Relaxed structures: Pm-3m TaIr3(100) on Fm-3m Au(100)

5 cells of TaIr3(100) on 9 of Au(100), with [02-1] along [011]; the film is strained by +0.4% and +0.4% in the plane and −0.1% along its normal. The learned potential PET-MAD placed the film on the substrate, for up to three pairs of terminations. DFT then relaxed up to 6 Å on each side of the interface, with the rest of the substrate held and the rest of the film rigid, and the same atoms of each slab alone.

The interface (54 Au, 45 Ir and 15 Ta atoms), relaxed in r2SCAN+rVV10:
114
Lattice="8.722 0 0 0 8.722 0 0 0 35.84" pbc="T T F"
Au 1.456 1.448 6.835
Au 4.364 1.448 6.835
Au 7.271 1.448 6.835
Au 1.456 4.355 6.835
Au 4.364 4.355 6.835
Au 7.271 4.355 6.835
Au 1.456 7.262 6.835
Au 4.364 7.262 6.835
Au 7.271 7.262 6.835
Au 0.001 2.9 8.872
Au 2.908 2.9 8.872
Au 5.816 2.9 8.872
Au 0.001 5.807 8.872
Au 2.908 5.807 8.872
Au 5.816 5.807 8.872
Au 0.001 8.715 8.872
Au 2.908 8.715 8.872
Au 5.816 8.715 8.872
Au 1.46 1.457 10.939
Au 4.368 1.457 10.939
Au 7.275 1.457 10.939
Au 1.46 4.364 10.939
Au 4.368 4.364 10.939
Au 7.275 4.364 10.939
Au 1.46 7.271 10.939
Au 4.368 7.271 10.939
Au 7.275 7.271 10.939
Au 5.864 0.023 12.947
Au 0.049 2.889 12.924
Au 8.684 5.836 12.926
Au 2.873 8.706 12.945
Au 3.002 2.861 13.031
Au 5.863 2.988 12.99
Au 2.872 5.739 12.994
Au 5.732 5.869 13.028
Au 0.007 0.001 13.076
Au 4.585 1.464 14.938
Au 1.456 4.158 14.933
Au 7.268 4.563 14.933
Au 4.152 7.27 14.938
Au 7.499 1.68 15.103
Au 1.238 7.041 15.102
Au 1.697 1.229 15.177
Au 7.038 7.49 15.179
Au 4.366 4.359 15.692
Au 6.004 0.737 17.287
Au 3.476 2.038 17.332
Au 0.735 2.723 17.292
Au 6.627 3.501 17.301
Au 2.106 5.206 17.301
Au 7.997 5.986 17.292
Au 5.255 6.666 17.329
Au 2.728 7.969 17.29
Au 0.005 8.716 17.255
Ir 1.747 0.877 19.365
Ta 7.822 1.74 19.4
Ir 5.219 2.593 19.426
Ir 0.004 4.353 19.396
Ir 3.512 6.113 19.426
Ta 0.91 6.967 19.4
Ir 6.983 7.829 19.364
Ta 4.366 8.714 19.438
Ta 2.624 3.521 19.453
Ta 6.107 5.186 19.453
Ir 6.115 0.854 21.303
Ir 3.485 1.728 21.3
Ir 0.874 2.604 21.277
Ir 6.992 3.469 21.3
Ir 4.366 4.353 21.298
Ir 1.74 5.237 21.3
Ir 7.856 6.103 21.277
Ir 5.246 6.979 21.301
Ir 2.616 7.853 21.304
Ir 0.004 8.714 21.263
Ir 1.742 0.862 23.253
Ta 7.858 1.735 23.289
Ir 5.238 2.607 23.255
Ta 2.618 3.479 23.291
Ir 0.005 4.353 23.255
Ta 6.113 5.227 23.291
Ir 3.493 6.1 23.255
Ta 0.873 6.971 23.289
Ir 6.989 7.844 23.253
Ta 4.365 8.714 23.288
Ir 6.109 0.865 25.18
Ir 3.494 1.736 25.18
Ir 0.876 2.609 25.18
Ir 6.983 3.481 25.18
Ir 4.364 4.353 25.18
Ir 1.75 5.225 25.18
Ir 7.853 6.098 25.18
Ir 5.238 6.97 25.18
Ir 2.62 7.842 25.18
Ir 0.005 8.714 25.18
Ir 1.748 0.862 27.148
Ir 5.237 2.606 27.148
Ir 0.004 4.351 27.148
Ir 3.493 6.095 27.148
Ir 6.982 7.839 27.148
Ta 7.855 1.737 27.192
Ta 2.622 3.481 27.192
Ta 6.111 5.226 27.192
Ta 0.878 6.97 27.192
Ta 4.367 8.714 27.192
Ir 6.114 0.863 28.97
Ir 3.495 1.735 28.97
Ir 0.881 2.607 28.97
Ir 6.984 3.479 28.97
Ir 4.37 4.352 28.97
Ir 1.751 5.224 28.97
Ir 7.859 6.096 28.97
Ir 5.24 6.968 28.97
Ir 2.625 7.84 28.97
Ir 0.007 8.712 28.97

The strained slab of Pm-3m TaIr3(100) alone (45 Ir and 15 Ta atoms), relaxed in r2SCAN+rVV10:
60
Lattice="8.722 0 0 0 8.722 0 0 0 23.04" pbc="T T F"
Ir 1.748 0.861 6.752
Ta 7.854 1.736 6.763
Ir 5.237 2.606 6.752
Ta 2.62 3.48 6.763
Ir 0.004 4.35 6.752
Ta 6.109 5.224 6.763
Ir 3.493 6.095 6.752
Ta 0.876 6.969 6.763
Ir 6.981 7.839 6.752
Ta 4.365 8.713 6.763
Ir 6.109 0.862 8.625
Ir 3.492 1.735 8.624
Ir 0.876 2.607 8.625
Ir 6.981 3.479 8.624
Ir 4.365 4.351 8.625
Ir 1.748 5.223 8.624
Ir 7.854 6.096 8.625
Ir 5.237 6.968 8.624
Ir 2.62 7.84 8.625
Ir 0.004 8.712 8.624
Ir 1.748 0.863 10.58
Ta 7.853 1.735 10.617
Ir 5.237 2.607 10.58
Ta 2.62 3.48 10.617
Ir 0.004 4.352 10.58
Ta 6.109 5.224 10.617
Ir 3.492 6.096 10.58
Ta 0.876 6.969 10.617
Ir 6.981 7.84 10.58
Ta 4.364 8.713 10.617
Ir 6.108 0.863 12.507
Ir 3.493 1.735 12.507
Ir 0.875 2.608 12.507
Ir 6.982 3.479 12.507
Ir 4.364 4.352 12.507
Ir 1.749 5.224 12.507
Ir 7.852 6.096 12.507
Ir 5.237 6.968 12.507
Ir 2.619 7.841 12.507
Ir 0.004 8.713 12.507
Ir 1.748 0.86 14.476
Ta 7.854 1.735 14.519
Ir 5.237 2.605 14.476
Ta 2.621 3.48 14.519
Ir 0.003 4.349 14.476
Ta 6.11 5.224 14.519
Ir 3.492 6.093 14.476
Ta 0.877 6.969 14.519
Ir 6.981 7.838 14.476
Ta 4.366 8.713 14.519
Ir 6.113 0.861 16.297
Ir 3.494 1.733 16.298
Ir 0.88 2.606 16.297
Ir 6.983 3.478 16.298
Ir 4.369 4.35 16.297
Ir 1.75 5.222 16.298
Ir 7.858 6.095 16.297
Ir 5.239 6.967 16.298
Ir 2.624 7.839 16.297
Ir 0.006 8.711 16.298

The interface (54 Au, 45 Ir and 15 Ta atoms), relaxed in r2SCAN+rVV10:
114
Lattice="8.722 0 0 0 8.722 0 0 0 35.84" pbc="T T F"
Au 1.456 1.448 6.83
Au 4.364 1.448 6.83
Au 7.271 1.448 6.83
Au 1.456 4.355 6.83
Au 4.364 4.355 6.83
Au 7.271 4.355 6.83
Au 1.456 7.262 6.83
Au 4.364 7.262 6.83
Au 7.271 7.262 6.83
Au 0.001 2.9 8.867
Au 2.908 2.9 8.867
Au 5.816 2.9 8.867
Au 0.001 5.807 8.867
Au 2.908 5.807 8.867
Au 5.816 5.807 8.867
Au 0.001 8.715 8.867
Au 2.908 8.715 8.867
Au 5.816 8.715 8.867
Au 1.46 1.457 10.935
Au 4.368 1.457 10.935
Au 7.275 1.457 10.935
Au 1.46 4.364 10.935
Au 4.368 4.364 10.935
Au 7.275 4.364 10.935
Au 1.46 7.271 10.935
Au 4.368 7.271 10.935
Au 7.275 7.271 10.935
Au 5.877 0.079 12.99
Au 2.859 2.839 12.989
Au 8.692 2.933 12.955
Au 5.748 2.968 12.988
Au 2.893 5.783 12.954
Au 5.841 5.857 12.954
Au 0.044 8.707 12.954
Au 2.988 8.673 12.99
Au 0.006 5.821 13.059
Au 1.518 1.284 14.928
Au 7.213 1.64 14.929
Au 4.191 4.306 14.928
Au 4.546 7.332 14.929
Au 1.25 4.154 15.12
Au 7.06 4.581 15.121
Au 1.676 7.066 15.12
Au 7.487 7.493 15.121
Au 4.369 1.461 15.838
Au 8.031 3.053 17.191
Au 2.778 5.124 17.191
Au 0.008 5.823 17.25
Au 5.96 6.524 17.192
Au 0.709 8.593 17.192
Au 6.676 0.545 17.324
Au 2.065 2.38 17.322
Au 5.287 3.768 17.323
Au 3.452 7.88 17.322
Ir 2.62 0.61 19.417
Ir 0.008 1.462 19.38
Ir 6.118 2.314 19.417
Ir 3.517 3.211 19.417
Ir 0.88 4.07 19.356
Ir 6.977 4.951 19.357
Ir 4.369 5.823 19.38
Ir 1.761 6.695 19.356
Ir 7.858 7.576 19.357
Ir 5.221 8.435 19.417
Ta 4.369 1.463 21.179
Ta 7.857 3.213 21.168
Ta 2.619 4.951 21.168
Ir 0.008 5.823 21.233
Ta 6.12 6.696 21.168
Ta 0.881 8.434 21.168
Ir 7.001 0.58 21.261
Ir 1.738 2.345 21.261
Ir 5.252 4.094 21.261
Ir 3.487 7.553 21.261
Ir 2.621 0.588 23.199
Ir 0.008 1.462 23.202
Ir 6.118 2.337 23.199
Ir 3.495 3.211 23.199
Ir 0.879 4.084 23.202
Ir 6.991 4.953 23.202
Ir 4.369 5.823 23.202
Ir 1.748 6.694 23.202
Ir 7.86 7.563 23.201
Ir 5.244 8.436 23.199
Ir 6.986 0.589 25.13
Ta 4.369 1.464 25.081
Ir 1.753 2.333 25.13
Ta 7.858 3.208 25.081
Ir 5.242 4.078 25.13
Ta 2.625 4.953 25.081
Ir 0.008 5.822 25.13
Ta 6.114 6.697 25.081
Ir 3.497 7.567 25.13
Ta 0.88 8.441 25.081
Ir 2.625 0.59 27.088
Ir 0.009 1.46 27.089
Ir 6.114 2.335 27.088
Ir 3.498 3.205 27.089
Ir 0.881 4.079 27.088
Ir 6.987 4.949 27.089
Ir 4.37 5.824 27.088
Ir 1.753 6.694 27.089
Ir 7.858 7.568 27.088
Ir 5.242 8.438 27.089
Ir 6.986 0.587 28.965
Ta 4.372 1.464 28.952
Ir 1.753 2.332 28.965
Ta 7.861 3.209 28.952
Ir 5.242 4.076 28.965
Ta 2.627 4.953 28.952
Ir 0.009 5.821 28.965
Ta 6.116 6.697 28.952
Ir 3.497 7.565 28.965
Ta 0.883 8.442 28.952

The strained slab of Pm-3m TaIr3(100) alone (45 Ir and 15 Ta atoms), relaxed in r2SCAN+rVV10:
60
Lattice="8.722 0 0 0 8.722 0 0 0 23.04" pbc="T T F"
Ir 2.624 0.593 6.753
Ir 0.007 1.465 6.753
Ir 6.113 2.337 6.753
Ir 3.496 3.209 6.753
Ir 0.879 4.082 6.753
Ir 6.985 4.954 6.753
Ir 4.368 5.826 6.753
Ir 1.752 6.698 6.753
Ir 7.857 7.57 6.753
Ir 5.24 8.443 6.753
Ta 4.368 1.465 8.483
Ta 7.857 3.209 8.483
Ta 2.624 4.954 8.483
Ta 6.113 6.698 8.483
Ta 0.879 8.443 8.483
Ir 6.985 0.593 8.591
Ir 1.752 2.337 8.591
Ir 5.24 4.082 8.591
Ir 0.007 5.826 8.591
Ir 3.496 7.571 8.591
Ir 2.624 0.593 10.53
Ir 0.007 1.465 10.531
Ir 6.113 2.337 10.53
Ir 3.496 3.209 10.531
Ir 0.88 4.082 10.53
Ir 6.985 4.954 10.531
Ir 4.368 5.826 10.53
Ir 1.752 6.698 10.531
Ir 7.857 7.57 10.53
Ir 5.24 8.443 10.531
Ta 4.368 1.466 12.413
Ta 7.857 3.211 12.413
Ta 2.624 4.955 12.413
Ta 6.112 6.7 12.413
Ta 0.879 8.444 12.413
Ir 6.985 0.592 12.461
Ir 1.752 2.336 12.461
Ir 5.241 4.08 12.461
Ir 0.007 5.825 12.461
Ir 3.496 7.569 12.461
Ir 2.624 0.593 14.419
Ir 0.008 1.463 14.42
Ir 6.113 2.337 14.419
Ir 3.497 3.207 14.42
Ir 0.88 4.082 14.419
Ir 6.986 4.952 14.42
Ir 4.369 5.826 14.419
Ir 1.752 6.696 14.42
Ir 7.857 7.571 14.419
Ir 5.241 8.441 14.42
Ir 6.985 0.59 16.297
Ta 4.371 1.467 16.284
Ir 1.752 2.334 16.297
Ta 7.86 3.211 16.284
Ir 5.241 4.079 16.297
Ta 2.627 4.956 16.284
Ir 0.008 5.823 16.297
Ta 6.115 6.7 16.284
Ir 3.496 7.568 16.297
Ta 0.882 8.444 16.284
